Relaxed crystal structures

RbCoVO4 (P63), relaxed in r2SCAN+U:
{"group": "P6_3", "cell": {"a": 5.464, "c": 9.384}, "sites": [["Rb", "2a", 0, 0, 0.25], ["Co", "2b", "1/3", "2/3", 0.0608], ["V", "2b", "1/3", "2/3", 0.4486], ["O", "2b", "1/3", "2/3", 0.2666], ["O", "6c", 0.6513, 0.028, 1.0058]]}

Li3Co2VO6 (C2), relaxed in r2SCAN+U:
{"group": "C2", "cell": {"a": 5.092, "b": 8.833, "c": 5.057, "beta": 109.77}, "sites": [["V", "2a", 0, 0.018, 0], ["Co", "2a", 0, 0.3394, 0], ["Co", "2a", 0, 0.6769, 0], ["Li", "2b", 0, 0.5003, 0.5], ["Li", "2b", 0, 0.1748, 0.5], ["Li", "2b", 0, 0.848, 0.5], ["O", "4c", 0.7707, 0.0082, 0.2229], ["O", "4c", 0.2285, 0.1578, 0.2389], ["O", "4c", 0.2332, 0.852, 0.2286]]}

NaCoVSiO6 (C2), relaxed in r2SCAN+U:
{"group": "C2", "cell": {"a": 9.934, "b": 8.985, "c": 5.511, "beta": 108.81}, "sites": [["Co", "2a", 0, 0.905, 0], ["Co", "2b", 0, 0.0892, 0.5], ["Na", "2a", 0, 0.2879, 0], ["Na", "2b", 0, 0.7093, 0.5], ["Si", "4c", 0.2875, 0.1, 0.9903], ["V", "4c", 0.2926, 0.9142, 0.4956], ["O", "4c", 0.1162, 0.0853, 0.8861], ["O", "4c", 0.3552, 0.2607, 0.0561], ["O", "4c", 0.3549, 0.0126, 0.7873], ["O", "4c", 0.1145, 0.9145, 0.397], ["O", "4c", 0.3582, 0.7436, 0.5575], ["O", "4c", 0.3528, 1.0015, 0.2629]]}

LiCoVSiO6 (C2), relaxed in r2SCAN+U:
{"group": "C2", "cell": {"a": 9.807, "b": 9.045, "c": 5.459, "beta": 110.96}, "sites": [["Co", "2a", 0, 0.904, 0], ["Co", "2b", 0, 0.098, 0.5], ["Li", "2a", 0, 0.2272, 0], ["Li", "2b", 0, 0.7682, 0.5], ["Si", "4c", 0.2976, 0.1054, 0.0168], ["V", "4c", 0.3041, 0.9206, 0.5216], ["O", "4c", 0.1208, 0.0931, 0.8968], ["O", "4c", 0.3712, 0.2622, 0.1091], ["O", "4c", 0.3598, 0.033, 0.7984], ["O", "4c", 0.1196, 0.9203, 0.4033], ["O", "4c", 0.3719, 0.7512, 0.6019], ["O", "4c", 0.3595, -0.0065, 0.2757]]}
